Relaxed crystal structures

Tl2BaCl4 (I-42d), relaxed in r2SCAN+rVV10:
{"group": "I-42d", "cell": {"a": 9.343, "c": 9.411}, "sites": [["Ba", "4a", 0, 0, 0], ["Tl", "8d", 0.6133, 0.25, 0.125], ["Cl", "16e", 0.0719, 0.8225, 0.2917]]}

TlBaCl5 (C2/c), relaxed in r2SCAN+rVV10:
{"group": "C2/c", "cell": {"a": 10.912, "b": 6.832, "c": 11.103, "beta": 113.41}, "sites": [["Ba", "4e", 0, 0.5208, 0.25], ["Tl", "4a", 0, 0, 0], ["Cl", "4e", 0, 1.0398, 0.25], ["Cl", "8f", 0.1237, 0.3263, 0.042], ["Cl", "8f", 0.209, 0.8121, 0.1279]]}
